Relaxed structures: amorphous SiO2/HfO2 with an oxide layer of 50% Mg and 50% Pm

Each slab has the added oxide between SiO2 below and HfO2 above. Learned potentials melted, quenched and relaxed it. DFT then relaxed only its middle, for up to 12 steps.

A slab (Hf24Mg4O106Pm4Si24), relaxed in r2SCAN:
162
Lattice="10.5 0 0 0 10.5 0 0 0 29" pbc="T T F"
O 0.076 7.246 5.321
O 2.615 6.814 5.497
O 3.907 4.44 5.902
O 7.717 6.801 5.851
O 5.443 2.107 5.988
O 6.523 4.466 6.039
O 1.752 9.341 5.963
O 3.986 0.092 6.147
O 5.176 6.732 6.14
Si 1.427 7.761 6.073
Si 3.738 6.014 6.33
Si 9.23 7.217 6.25
O 6.92 10.473 6.333
O 9.103 8.836 6.436
Si 5.208 3.607 6.465
Si 6.545 5.991 6.606
Si 5.449 0.635 6.667
Si 2.524 10.424 6.895
O 1.488 1.186 7.121
Si 8.323 10.082 7.104
O 9.348 0.839 7.306
O 10.342 3.313 7.335
O 9.539 5.99 7.295
O 1.266 7.563 7.69
Si 0.108 1.765 7.815
O 3.376 6.123 7.915
O 5.057 3.62 8.081
Si 10.142 4.735 8.115
O 5.37 0.556 8.287
O 6.45 5.825 8.257
O 2.964 9.984 8.414
O 7.96 9.428 8.53
O 1.083 5.178 8.726
Si 2.001 6.512 8.686
Si 5.653 4.68 9.145
Si 4.172 0.146 9.292
O 9.084 4.44 9.296
O 0.378 1.851 9.399
O 6.643 3.672 9.989
O 2.315 7.181 10.073
O 4.755 9.344 10.079
Si 8.491 9.316 10.068
O 4.642 5.271 10.28
O 3.704 1.214 10.4
O 9.6 10.422 10.382
Si 8.206 3.781 10.457
O 9.176 7.912 10.598
Si 10.102 1.41 10.763
O 8.769 2.34 10.9
O 7.214 9.53 11.008
Si 5.724 9.014 11.291
O 5.713 7.406 11.482
Si 2.17 7.624 11.619
O 8.101 4.772 11.695
Si 4.778 6.119 11.709
Mg 2.378 0.511 11.862
O 2.379 9.135 11.91
O 0.572 1.47 12.041
Pm 4.773 2.695 12.027
O 0.714 7.105 12.13
Si 9.721 7.703 12.129
O 3.301 6.598 12.333
O 5.338 9.816 12.643
O 5.312 5.089 12.773
O 9.578 9.092 12.938
Si 8.845 5.061 13.095
O 8.854 6.719 13.092
O 10.27 4.379 13.168
O 3.328 1.413 13.27
O 6.374 2.311 13.328
Si 5.958 9.72 14.136
O 7.579 10.289 14.182
Pm 0.404 2.632 14.3
O 4.044 3.563 14.27
Mg 6.072 4.029 14.317
O 7.882 4.787 14.346
Si 9.043 9.563 14.376
O 5.909 8.226 14.654
O 10.158 0.219 14.772
Pm 3.366 5.557 14.858
Mg 7.225 1.659 14.988
O 5.255 0.26 15.123
Hf 3.925 1.774 15.145
Pm 7.354 6.73 15.372
O 1.931 1.1 15.544
O 8.894 2.64 15.608
O 1.778 4.041 15.551
O 8.979 8.539 15.598
O 5.449 5.395 15.705
O 1.68 8.956 15.756
Si 0.921 10.374 15.755
O 5.924 2.719 15.963
O 3.632 2.638 17.203
Hf 9.094 3.659 17.278
Hf 5.354 4.04 17.336
O 3.528 5.184 17.348
O 0.318 10.27 17.319
O 0.33 2.497 17.405
O 7.385 4.902 17.411
O 0.094 5.085 17.372
O 7.011 7.696 17.397
O 3.871 7.857 17.393
O 7.136 10.352 17.428
O 3.831 10.402 17.526
Hf 1.904 3.788 17.608
Mg 8.764 9.11 17.597
Hf 2.261 9.082 17.716
Hf 5.52 9.02 17.864
O 8.748 2.34 18.737
O 9.127 7.513 18.712
O 5.638 2.365 18.785
O 1.786 7.493 18.807
Hf 0.238 1.143 18.936
Hf 3.816 1.347 18.928
Hf 3.726 6.437 18.936
Hf 7.285 6.356 18.934
Hf 7.225 1.071 19
Hf 0.12 6.262 19.003
O 2.033 2.301 19.164
O 5.423 5.088 19.244
O 5.475 7.611 19.336
O 1.964 5.022 19.394
O 1.921 10.28 19.382
O 9.027 10.362 19.402
O 8.955 5.055 19.476
O 5.475 10.334 19.471
O 0.223 0.963 21.077
O 3.714 0.963 21.077
O 7.22 0.959 21.075
O 0.226 6.211 21.058
O 3.709 6.211 21.059
O 7.219 6.205 21.056
O 0.221 3.681 21.27
O 3.721 3.682 21.27
O 7.221 3.676 21.261
O 0.224 8.935 21.26
O 3.72 8.936 21.26
O 7.221 8.931 21.253
Hf 1.971 4.798 21.549
Hf 5.472 4.793 21.544
Hf 8.971 4.792 21.544
Hf 5.472 10.049 21.552
Hf 8.973 10.048 21.553
Hf 1.971 10.054 21.557
Hf 0.223 7.458 22.645
Hf 3.719 7.46 22.645
Hf 7.222 7.457 22.64
Hf 0.221 2.212 22.664
Hf 3.721 2.212 22.663
Hf 7.221 2.209 22.66
O 1.97 0.916 23.04
O 5.471 0.913 23.03
O 8.971 0.911 23.032
O 1.97 6.166 23.023
O 5.469 6.164 23.01
O 8.972 6.161 23.012
O 1.971 3.361 23.083
O 5.474 3.358 23.082
O 8.968 3.357 23.081
O 1.971 8.608 23.076
O 5.473 8.604 23.072
O 8.97 8.602 23.07

A slab (Hf24Mg4O106Pm4Si24), relaxed in r2SCAN:
162
Lattice="10.5 0 0 0 10.5 0 0 0 29" pbc="T T F"
O 1.272 0.677 5.441
O 3.287 2.171 5.408
O 3.533 9.895 5.352
O 3.229 7.18 5.701
O 9.991 2.781 5.795
O 2.45 4.68 5.919
Si 2.821 0.724 5.955
O 9.232 0.253 6.144
O 5.011 3.895 6.096
Si 0.002 1.269 6.202
O 7.404 2.807 6.251
Si 3.462 3.5 6.315
Si 3.416 8.642 6.383
Si 2.376 6.126 6.613
Si 8.826 3.444 6.723
O 8.62 5.064 6.822
O 0.836 6.633 6.775
Si 6.089 3.212 7.099
O 1.993 8.897 7.178
O 4.726 8.61 7.316
O 7.237 9.408 7.27
Si 8.752 9.887 7.444
O 6.768 6.92 7.515
O 3.221 0.674 7.561
O 9.786 8.64 7.616
Si 0.744 7.982 7.705
O 0.48 1.343 7.761
O 5.498 1.942 7.921
O 3.233 3.182 7.914
Si 7.53 5.58 7.937
Si 6.188 8.374 7.933
O 3.021 6.167 8.128
O 6.457 4.384 8.15
O 9.069 2.975 8.265
Si 3.953 1.817 8.463
O 8.807 0.345 8.763
Si 9.789 1.639 8.822
O 0.963 7.457 9.221
O 8.395 5.781 9.316
O 6.162 8.528 9.53
Si 2.479 6.841 9.554
O 4.008 1.575 10.031
O 3.191 8.058 10.276
O 10.168 1.727 10.351
O 2.321 5.564 10.536
Si 8.917 5.444 10.783
Si 6.327 9.053 11.015
O 10.358 4.813 11.055
Si 4.989 1.41 11.303
O 6.298 2.355 11.297
O 7.909 9.296 11.339
O 5.49 10.384 11.355
O 1.946 3.191 11.482
O 7.725 4.6 11.573
Si 1.431 4.73 11.568
Mg 2.073 9.035 11.558
O 8.778 6.808 11.673
Mg 10.298 0.502 11.792
O 1.799 0.506 11.927
O 10.488 8.927 11.962
O 5.771 7.923 12.072
Si 9 8.361 12.145
Si 7.17 3.251 12.314
Si 2.376 1.93 12.38
O 4.024 1.794 12.553
O 8.5 2.511 12.882
O 1.618 5.296 13.073
O 3.093 8.185 13.089
Si 4.7 8.034 13.336
O 6.271 3.817 13.538
Pm 7.175 6.083 13.557
O 9.5 0.293 13.69
O 8.404 8.243 13.661
O 1.833 2.36 13.883
O 4.851 6.605 14.087
Si 8.59 1.512 14.179
O 5.22 9.268 14.25
Hf 2.45 6.639 14.461
Mg 7.125 9.607 14.503
O 7.047 1.085 14.552
O 8.518 5.159 14.901
O 0.572 6.877 14.892
O 1.78 10.456 15.021
Si 2.131 1.498 15.229
Pm 10.385 8.996 15.231
Pm 10.471 4.506 15.406
O 9.175 2.247 15.498
Pm 5.713 2.727 15.466
Mg 3.774 9.872 15.463
O 3.764 1.478 15.666
O 2.703 5.131 15.738
O 2.823 8.16 15.989
O 8.198 9.337 16.036
O 1.536 2.324 16.478
O 4.793 9.91 17.332
O 4.54 3.584 17.418
O 9.938 7.739 17.429
O 10.028 0.156 17.541
Hf 8.805 1.931 17.536
O 6.982 2.832 17.497
O 9.861 3.658 17.542
Hf 3.37 5.354 17.568
O 4.668 6.948 17.625
O 2.4 0.056 17.87
Hf 2.999 2.043 17.943
Hf 8.538 9.169 17.926
Hf 3.166 8.567 17.957
O 2.045 6.671 18.23
O 7.497 0.461 18.404
O 2.192 3.958 18.428
O 6.925 8.5 18.909
Hf 5.851 3.645 19.036
O 6.98 5.262 19.004
Hf 5.703 10.314 19.01
Hf 0.338 7.203 19.12
Hf 0.759 0.061 19.179
Hf 0.416 3.561 19.224
Hf 5.855 6.849 19.213
O 4.707 1.72 19.377
O 1.677 8.774 19.395
O 1.708 1.828 19.484
O 9.635 1.901 19.536
O 4.461 5.189 19.591
O 10.084 5.365 19.673
O 4.455 8.717 19.656
O 9.681 8.924 19.699
O 0.409 0.036 21.291
O 5.658 0.046 21.277
O 0.411 3.537 21.293
O 5.659 3.543 21.277
O 0.411 7.04 21.294
O 5.66 7.045 21.273
O 3.131 0.04 21.472
O 8.383 0.049 21.483
O 3.133 3.543 21.475
O 8.385 3.546 21.482
O 3.13 7.043 21.471
O 8.387 7.048 21.482
Hf 4.25 1.792 21.758
Hf 9.501 1.796 21.778
Hf 4.249 5.295 21.758
Hf 9.502 5.295 21.778
Hf 4.249 8.793 21.756
Hf 9.501 8.798 21.776
Hf 1.669 0.038 22.871
Hf 6.91 0.048 22.865
Hf 1.67 3.539 22.872
Hf 6.911 3.547 22.865
Hf 1.669 7.04 22.872
Hf 6.911 7.047 22.862
O 0.378 1.789 23.246
O 5.62 1.799 23.233
O 5.618 5.3 23.232
O 0.374 8.796 23.25
O 5.619 8.797 23.23
O 2.82 1.789 23.29
O 8.061 1.799 23.3
O 0.374 5.288 23.251
O 2.817 5.294 23.29
O 8.058 5.297 23.295
O 2.818 8.787 23.29
O 8.058 8.799 23.296

A slab (Hf24Mg4O106Pm4Si24), relaxed in r2SCAN:
162
Lattice="10.5 0 0 0 10.5 0 0 0 28" pbc="T T F"
O 6.418 1.572 5.012
O 6.151 4.342 5.038
O 4.098 6.416 5.013
O 1.29 6.825 5.057
O 8.534 3.008 5.185
O 9.166 7.465 5.157
O 7.341 9.453 5.319
O 0.769 2.7 5.584
Si 6.956 3.012 5.581
O 10.021 4.987 5.647
Si 5.498 5.743 5.645
O 6.619 6.899 5.589
O 4.811 10.078 5.577
Si 6.309 0.128 5.771
Si 10.364 6.546 5.787
Si 2.75 7.057 5.752
Si 7.791 7.989 5.872
O 2.642 0.963 6.042
Si 9.867 3.431 5.992
O 2.774 8.665 5.983
Si 3.431 10.082 6.406
Si 2.055 2.389 6.54
O 3.116 3.634 6.561
O 2.64 6.227 7.146
O 6.863 2.955 7.215
O 5.06 5.32 7.152
O 6.517 0.387 7.356
O 10.346 6.828 7.399
Si 3.524 4.917 7.505
O 8.091 8.083 7.48
O 9.66 3.035 7.567
O 3.594 10.123 8.012
O 1.585 2.335 8.098
Si 6.589 1.735 8.242
Si 9.029 7.041 8.319
O 8.13 5.674 8.493
Si 0.204 2.795 8.797
O 5.125 1.956 8.948
O 3.542 4.578 9.059
O 7.573 1.473 9.491
Si 3.051 9.655 9.509
O 9.622 7.749 9.614
O 0.338 4.153 9.71
O 10.316 1.649 9.813
O 1.517 9.152 9.803
O 3.952 8.34 9.912
O 6.207 4.494 9.975
Si 7.484 5.498 9.985
Si 4.591 4.528 10.284
O 3.446 0.491 10.41
Si 4.563 1.668 10.445
O 7.024 6.962 10.507
Si 0.072 8.698 10.559
O 7.054 9.627 10.68
O 9.777 10.05 10.813
Si 7.273 0.711 10.908
O 4.148 3.143 11.047
O 8.711 5.029 10.968
O 4.356 5.887 11.107
Si 10.173 4.312 11.187
Si 10.075 1.104 11.341
Si 4.126 7.487 11.279
O 5.8 1.242 11.453
Si 6.897 8.248 11.503
O 8.448 1.222 11.907
O 0.075 7.814 11.903
O 10.137 2.891 11.995
O 5.372 8.162 12.097
O 0.843 0.775 12.322
O 0.551 5.145 12.273
O 2.958 7.621 12.326
Mg 1.371 6.811 12.783
O 7.847 8.149 12.768
Mg 9.089 6.63 12.887
Mg 1.121 3.509 13.389
O 8.111 4.918 13.539
O 3.152 10.347 13.572
Si 1.794 0.752 13.66
O 2.496 2.231 13.78
Pm 8.478 2.663 14.155
O 7.137 0.865 14.303
Pm 4.892 1.361 14.406
Pm 3.661 8.363 14.434
O 1.496 7.107 14.669
O 0.82 0.159 14.822
O 0.011 3.4 14.887
Pm 7.406 9.17 14.885
O 8.992 7.039 14.982
O 5.887 6.976 15.07
Hf 7.448 5.591 15.23
O 6.463 3.653 15.335
O 5.227 9.865 15.299
Hf 0.226 6.976 16.131
O 8.991 4.896 16.533
O 9.019 9.393 16.499
O 1.522 1.837 16.724
O 9.333 1.777 16.681
O 4.458 1.869 16.699
O 3.645 8.37 16.749
Hf 0.295 0.116 16.779
O 4.019 5.208 16.802
O 1.14 5.312 16.81
Hf 0.267 3.446 16.887
O 0.952 8.651 16.926
Hf 5.375 3.668 17.126
Hf 5.126 7.003 17.077
O 6.579 5.576 17.316
Mg 5.307 10.209 17.289
O 6.522 8.409 17.375
O 6.994 0.262 18.098
Hf 2.896 1.733 18.275
O 6.987 3.303 18.284
Hf 8.214 8.968 18.281
O 1.633 0.054 18.392
Hf 8.239 1.716 18.383
Hf 8.233 5.101 18.372
Hf 2.624 5.272 18.383
Hf 2.518 8.699 18.413
O 1.711 3.487 18.516
O 9.008 7.023 18.556
O 9.511 0.041 18.817
O 4.23 3.482 18.827
O 9.536 3.529 18.769
O 1.638 6.957 18.77
O 4.108 10.465 18.788
O 4.26 6.948 18.873
O 3.047 1.75 20.467
O 8.297 1.75 20.47
O 3.047 5.252 20.467
O 8.297 5.251 20.469
O 8.297 8.748 20.468
O 3.047 8.75 20.466
O 0.324 1.747 20.669
O 5.576 1.749 20.665
O 0.325 5.247 20.667
O 5.576 5.248 20.664
O 0.325 8.748 20.666
O 5.575 8.75 20.663
Hf 4.464 3.5 20.95
Hf 4.463 6.999 20.949
Hf 4.464 0.001 20.951
Hf 9.712 3.497 20.955
Hf 9.712 6.997 20.954
Hf 9.714 10.495 20.954
Hf 1.8 1.747 22.054
Hf 7.049 1.748 22.054
Hf 1.8 5.246 22.054
Hf 7.05 5.248 22.054
Hf 1.801 8.746 22.053
Hf 7.048 8.748 22.053
O 3.095 3.499 22.422
O 8.345 3.5 22.428
O 3.097 6.999 22.425
O 8.346 6.999 22.429
O 3.097 10.499 22.423
O 8.346 10.498 22.427
O 5.904 0 22.476
O 0.655 3.497 22.482
O 5.904 3.5 22.478
O 0.656 6.997 22.479
O 5.905 7 22.476
O 0.655 10.496 22.479

A slab (Hf24Mg4O106Pm4Si24), relaxed in r2SCAN:
162
Lattice="10.5 0 0 0 10.5 0 0 0 29" pbc="T T F"
O 2.559 4.74 5.493
O 4.433 6.752 5.507
O 5.259 4.156 5.563
O 10.474 4.151 5.83
Si 4.066 5.213 5.941
O 2.59 8.597 5.94
O 5.955 1.586 6.048
O 5.133 9.379 6.003
O 7.864 3.404 6.241
O 10.284 9.016 6.218
Si 4.122 8.143 6.346
Si 6.244 3.152 6.427
Si 1.242 4.993 6.445
O 0.971 6.608 6.476
O 7.634 10.082 6.504
Si 1.165 8.214 6.647
Si 6.064 0.06 6.661
Si 9.262 3.897 6.905
Si 8.955 9.348 7.143
O 3.843 5.244 7.54
O 9.126 5.378 7.547
O 8.441 7.936 7.717
O 4.256 7.725 7.944
O 5.896 3.523 7.973
O 1.379 4.453 7.996
O 9.848 2.943 8.12
O 5.434 0.229 8.161
O 1.408 8.662 8.18
O 6.817 6.023 8.321
Si 8.358 6.497 8.397
O 9.446 10.3 8.357
Si 3.867 6.323 8.734
Si 6.134 4.733 9.034
O 7.524 1.645 9.139
Si 0.545 3.571 9.094
Si 6.293 0.623 9.45
O 2.486 6.608 9.471
Si 8.636 0.469 9.555
O 1.681 2.571 9.733
O 4.883 5.584 9.737
Si 1.941 8.15 9.678
O 8.846 6.632 9.914
O 7.335 9.934 9.93
O 10.31 4.178 10.337
O 6.677 4.128 10.473
O 3.13 8.922 10.456
O 0.601 7.984 10.578
O 5.322 0.8 10.713
O 9.623 1.005 10.666
Si 9.732 7.339 11.105
Si 1.996 2.806 11.299
O 3.514 2.348 11.568
O 8.847 8.593 11.644
Mg 9.098 4.452 11.726
Pm 5.052 9.015 11.693
O 2.122 4.361 11.789
Si 4.792 1.575 12.071
Si 6.173 4.199 12.067
Si 9.958 1.472 12.187
O 1.058 1.834 12.23
O 9.797 6.225 12.253
O 5.942 2.623 12.537
O 4.748 4.876 12.538
O 9.13 2.733 12.732
O 7.36 4.958 12.821
Si 3.126 4.989 12.887
O 4.384 0.358 13.041
Si 8.561 9.381 13.05
O 9.527 0.216 13.118
O 2.869 6.577 13.066
O 6.984 9.72 13.062
O 4.855 8.177 13.739
Mg 8.665 6.439 13.787
O 9.046 8.384 14.229
O 2.843 4.242 14.302
Si 3.442 7.559 14.259
Mg 2.625 0.25 14.463
O 2.403 8.754 14.514
Mg 8.678 2.317 14.649
O 10.303 5.699 15.242
Pm 5.828 10.011 15.217
O 0.893 0.448 15.293
Pm 5.768 4.789 15.498
O 7.696 6.085 15.451
O 7.583 0.82 15.559
O 10.363 2.955 15.611
O 3.797 6.67 15.568
O 4.011 0.76 15.694
O 7.406 3.36 15.699
Hf 1.388 4.253 15.712
Pm 0.353 8.769 15.759
Si 9.067 5.926 16.299
O 2.216 2.756 16.747
Hf 0.402 1.49 16.974
O 9.403 7.335 17.046
Hf 7.093 2.03 17.16
O 5.226 3.046 17.158
O 2.039 5.344 17.315
O 9.948 10.131 17.272
O 5.742 0.465 17.538
O 5.354 5.603 17.515
Hf 3.773 1.501 17.568
O 9.014 4.925 17.551
Hf 3.656 6.871 17.629
O 2.028 0.474 17.749
O 2.129 8.183 17.75
O 4.949 8.352 17.852
O 8.97 1.877 17.998
O 0.454 3.108 18.79
O 7.687 8.596 18.933
O 7.081 3.247 18.975
Hf 5.341 4.273 18.981
Hf 9.065 7.045 19.028
O 3.615 3.132 19.11
Hf 1.944 4.339 19.087
Hf 1.737 9.584 19.129
Hf 5.767 9.65 19.091
Hf 9.059 10.197 19.06
Hf 9.048 3.808 19.171
O 10.421 8.509 19.383
O 3.862 0.112 19.452
O 3.678 5.795 19.497
O 7.263 0.518 19.635
O 0.121 5.617 19.608
O 7.569 5.76 19.638
O 0.319 0.52 19.668
O 2.033 4.471 21.221
O 5.534 4.471 21.221
O 9.035 4.471 21.22
O 2.034 9.72 21.222
O 5.532 9.72 21.222
O 9.036 9.72 21.223
O 2.034 1.745 21.415
O 5.534 1.746 21.417
O 9.031 1.746 21.414
O 2.033 6.997 21.413
O 5.534 6.997 21.416
O 9.033 6.997 21.414
Hf 0.282 0.631 21.704
Hf 3.783 0.631 21.705
Hf 7.282 0.631 21.706
Hf 0.282 5.881 21.703
Hf 3.783 5.882 21.703
Hf 7.283 5.882 21.704
Hf 2.034 3.217 22.804
Hf 5.534 3.218 22.804
Hf 9.033 3.218 22.804
Hf 2.034 8.467 22.805
Hf 5.534 8.467 22.806
Hf 9.035 8.467 22.806
O 0.283 2.07 23.227
O 3.784 2.07 23.23
O 7.283 2.069 23.233
O 0.282 4.512 23.177
O 3.782 4.511 23.177
O 7.285 4.511 23.177
O 0.284 7.319 23.229
O 3.783 7.319 23.229
O 7.284 7.319 23.231
O 0.284 9.762 23.18
O 3.783 9.761 23.18
O 7.283 9.76 23.18

A slab (Hf24Mg4O106Pm4Si24), relaxed in r2SCAN:
162
Lattice="10.5 0 0 0 10.5 0 0 0 28" pbc="T T F"
O 8.712 0.802 5.149
O 3.571 0.845 5.316
O 0.924 1.578 5.263
O 3.072 6.178 5.305
O 9.361 3.34 5.391
O 2.744 3.464 5.405
O 6.132 10.405 5.547
O 8.337 8.736 5.59
Si 9.87 1.815 5.728
O 0.664 5.128 5.712
Si 2.43 1.911 5.833
O 8.807 6.131 5.8
O 4.128 8.732 5.775
Si 7.721 10.218 5.892
Si 2.249 4.91 5.953
Si 9.651 4.77 6.135
Si 4.583 10.281 6.074
Si 3.612 7.319 6.361
Si 8.448 7.494 6.631
O 4.711 6.505 7.239
O 9.931 1.533 7.332
O 7.008 7.413 7.324
O 2.352 7.602 7.37
O 2.51 1.845 7.46
O 7.852 10.403 7.505
O 2.392 4.998 7.578
O 4.439 0.126 7.677
O 9.295 4.494 7.707
O 9.434 7.773 7.908
O 7.606 2.42 8.001
O 6.715 4.896 8.089
Si 6.062 6.389 8.099
Si 8.604 1.15 8.186
Si 2.115 6.365 8.409
Si 3.667 1.329 8.478
Si 7.96 3.932 8.459
O 4.771 2.489 8.854
O 0.707 6.479 9.131
Si 9.987 7.464 9.375
O 2.836 0.619 9.637
O 3.223 6.292 9.617
O 5.741 7.02 9.561
O 8.792 0.924 9.773
O 8.32 4.024 10.023
O 10.377 8.832 10.169
O 8.784 6.744 10.262
O 1.388 2.819 10.377
Si 5.054 2.08 10.532
O 5.966 0.762 10.578
Si 4.447 6.798 10.575
Si 2.158 1.473 10.803
Pm 7.625 9.537 10.915
Si 8.87 5.253 10.984
O 10.449 5.029 11.082
O 3.872 8.188 11.222
O 5.748 3.27 11.359
Si 1.08 3.982 11.512
O 1.197 0.445 11.555
O 3.592 1.936 11.566
Si 0.395 9.511 11.603
O 5.038 5.906 11.771
Pm 7.785 2.349 11.879
O 2.398 4.691 11.993
O 8.007 4.943 12.288
O 6.604 8.204 12.274
O 1.469 8.52 12.281
O 9.552 9.768 12.407
Si 3.06 8.531 12.578
O 0.324 3.083 12.675
O 7.221 0.322 12.848
Mg 6.804 6.435 12.92
Pm 4.285 4.164 13.001
O 3.681 9.929 13.12
Mg 5.73 9.606 13.239
Mg 3.493 1.264 13.7
O 3.258 7.345 13.715
O 8.232 2.534 14.044
O 2.527 2.921 14.151
Si 0.934 3.192 14.191
O 5.158 2.156 14.263
O 8.405 6.423 14.286
Pm 8.91 0.352 14.453
O 5.383 5.864 14.56
Mg 8.613 4.347 14.654
O 0.378 4.625 14.803
Si 4.413 7.17 14.823
O 5.179 8.588 14.91
O 0.34 1.923 15.019
O 10.302 8.51 15.142
Si 8.889 7.655 15.175
O 7.794 8.837 15.331
Hf 5.916 2.16 16.038
O 7.195 0.538 16.242
O 7.028 4.019 16.202
O 3.932 6.79 16.339
O 1.761 0.127 16.615
O 4.68 0.414 16.575
O 9.191 6.853 16.628
Hf 6.075 9.296 16.605
O 4.539 3.617 16.667
O 9.556 3.611 16.692
O 9.754 0.249 16.825
Hf 0.289 5.323 16.782
Hf 5.672 5.407 16.859
O 6.469 7.263 16.98
Hf 0.542 9.008 17.045
Hf 0.529 1.921 17.06
O 1.643 3.97 17.231
O 1.409 6.985 17.18
Hf 3.271 0.203 18.076
Hf 8.275 0.455 18.189
O 7.148 2.108 18.191
Hf 3.32 3.468 18.245
Hf 8.257 3.761 18.197
Hf 3.169 7.347 18.186
Hf 8.091 7.255 18.277
O 7.268 9.205 18.297
O 2.033 1.838 18.399
O 7.066 5.391 18.447
O 4.553 8.882 18.366
O 2.06 9.014 18.479
O 9.757 5.406 18.637
O 4.242 5.456 18.567
O 9.761 8.78 18.605
O 4.478 1.883 18.729
O 9.728 1.986 18.694
O 3.324 0.188 20.307
O 8.577 0.183 20.306
O 3.325 3.676 20.298
O 8.58 3.694 20.298
O 3.331 7.165 20.304
O 8.583 7.194 20.297
O 0.603 0.184 20.512
O 5.849 0.186 20.502
O 0.602 3.687 20.5
O 5.854 3.685 20.486
O 0.61 7.188 20.497
O 5.856 7.181 20.487
Hf 4.733 1.937 20.788
Hf 9.991 1.937 20.79
Hf 4.734 5.431 20.782
Hf 9.99 5.44 20.783
Hf 4.742 8.931 20.785
Hf 9.99 8.935 20.795
Hf 2.075 0.183 21.896
Hf 7.321 0.187 21.886
Hf 2.074 3.683 21.887
Hf 7.318 3.689 21.878
Hf 2.073 7.179 21.889
Hf 7.324 7.185 21.878
O 8.611 5.444 22.249
O 0.923 1.938 22.32
O 3.364 1.936 22.264
O 6.171 1.942 22.311
O 8.61 1.943 22.252
O 0.92 5.437 22.316
O 3.363 5.423 22.258
O 6.169 5.436 22.307
O 0.925 8.929 22.326
O 3.365 8.927 22.252
O 6.175 8.933 22.31
O 8.613 8.936 22.262

A slab (Hf24Mg4O106Pm4Si24), relaxed in r2SCAN:
162
Lattice="10.5 0 0 0 10.5 0 0 0 29" pbc="T T F"
O 4.519 5.859 5.357
O 6.736 7.377 5.496
O 4.384 8.617 5.459
O 4.951 3.143 5.692
O 8.844 5.83 5.834
O 5.227 0.574 5.894
Si 5.155 7.275 5.88
O 8.979 3.137 6.033
O 2.621 10.382 6.146
O 0.638 4.596 6.291
Si 4.517 4.554 6.348
Si 8.043 7.101 6.431
Si 4.161 9.939 6.365
O 8.569 0.456 6.54
Si 9.541 4.578 6.55
O 9.036 8.365 6.493
O 1.422 2.11 6.601
Si 5.426 1.963 6.709
O 3.075 4.313 7.041
Si 8.461 1.982 7.055
Si 1.598 0.597 7.182
Si 1.624 3.633 7.155
O 6.899 2.22 7.274
Si 9.264 9.726 7.329
O 0.322 10.137 7.374
O 5.689 4.797 7.455
O 5.017 7.252 7.506
O 7.51 6.721 7.928
O 4.37 9.854 8.005
O 4.508 1.939 8.062
O 9.303 4.631 8.183
Si 6.006 6.187 8.227
O 9.339 2.092 8.436
O 2.257 0.732 8.66
O 1.1 3.578 8.708
Si 3.866 0.668 8.846
O 8.564 9.489 8.797
Si 10.008 3.449 9.068
O 5.903 6.023 9.807
Si 8.138 10.048 10.276
O 4.236 0.608 10.381
O 6.534 9.849 10.488
O 8.649 0.96 10.74
O 9.913 3.523 10.686
O 0.217 5.887 11.183
O 8.883 8.885 11.234
Si 5.794 5.306 11.278
Pm 8.641 6.512 11.304
Si 5.436 0.19 11.392
O 7.218 4.549 11.492
O 4.385 4.628 11.51
O 1.945 3.681 11.642
Si 0.513 4.392 11.655
O 6.059 1.446 12.113
O 6.006 6.648 12.224
Pm 7.989 2.364 12.308
O 4.753 9.668 12.464
Si 3.28 4.006 12.603
Si 9.072 9.152 12.883
O 10.285 4.256 13.146
O 9.11 7.557 13.298
O 10.497 9.829 13.26
O 3.954 2.84 13.402
O 7.923 10.134 13.356
O 2.671 5.198 13.541
Si 5.469 6.886 13.739
O 3.973 7.622 13.814
Si 3.968 9.27 13.808
O 2.43 9.693 13.896
O 9.472 1.987 14.102
Si 10.424 3.225 14.436
Si 0.963 9.733 14.537
O 5.192 5.589 14.629
O 6.52 7.76 14.557
O 1.452 2.746 14.696
Mg 6.673 9.636 14.695
Mg 4.901 2.634 15.068
O 4.783 9.759 15.098
O 6.982 2.823 15.252
Pm 9.738 6.492 15.331
Hf 3.173 5.651 15.404
O 0.518 8.531 15.518
Mg 8.368 1.456 15.616
O 0.989 0.413 15.704
O 9.892 4.059 15.718
O 7.755 5.667 15.735
Si 2.005 1.748 15.862
O 3.51 1.287 15.999
O 3.817 3.977 16.136
O 1.263 5.667 16.218
Mg 6.159 6.677 16.223
O 7.707 10.252 16.188
Hf 7.653 4.031 16.821
O 4.252 6.462 17.055
O 8.9 2.401 17.335
O 1.574 2.464 17.281
Pm 3.968 9.527 17.326
O 9.335 7.871 17.443
O 6.097 8.37 17.526
O 5.91 2.983 17.605
O 2.244 7.983 17.578
Hf 0.624 9.142 17.629
Hf 0.618 4.327 17.664
Hf 7.866 9.372 17.9
Hf 4.508 4.468 18
O 9.195 5.097 17.993
O 6.417 5.485 18.01
O 2.502 4.721 18.295
O 1.9 0.011 18.362
O 9.669 10.388 18.356
O 4.303 0.656 18.817
O 7.317 0.398 19.079
Hf 2.454 1.727 19.082
Hf 9.176 1.684 19.135
Hf 2.502 6.654 19.12
Hf 5.718 7.079 19.144
Hf 5.883 1.798 19.198
Hf 9.478 6.735 19.173
O 0.659 5.683 19.327
O 0.525 2.698 19.536
O 0.488 8.188 19.523
O 4.095 8.26 19.547
O 4.112 3.016 19.591
O 4.287 5.732 19.63
O 7.657 7.914 19.587
O 7.631 2.936 19.701
O 2.353 7.013 21.248
O 9.345 7.01 21.248
O 2.357 1.757 21.272
O 5.849 1.755 21.274
O 9.344 1.755 21.274
O 5.847 7.008 21.252
O 2.356 9.54 21.446
O 5.859 9.538 21.449
O 9.354 9.538 21.447
O 2.354 4.284 21.457
O 5.849 4.281 21.468
O 9.35 4.28 21.463
Hf 0.604 8.423 21.726
Hf 4.105 8.421 21.727
Hf 7.604 8.42 21.73
Hf 0.602 3.169 21.755
Hf 4.101 3.166 21.76
Hf 7.599 3.167 21.761
Hf 2.357 0.499 22.85
Hf 2.353 5.761 22.837
Hf 5.849 5.761 22.844
Hf 9.351 5.761 22.839
Hf 5.856 0.499 22.853
Hf 9.354 0.499 22.852
O 0.603 1.794 23.225
O 4.103 1.793 23.234
O 7.598 1.795 23.235
O 0.6 7.053 23.198
O 4.099 7.053 23.205
O 7.598 7.054 23.206
O 0.603 4.614 23.273
O 4.098 4.611 23.28
O 7.601 4.614 23.278
O 4.107 9.849 23.264
O 0.605 9.851 23.264
O 7.608 9.85 23.269
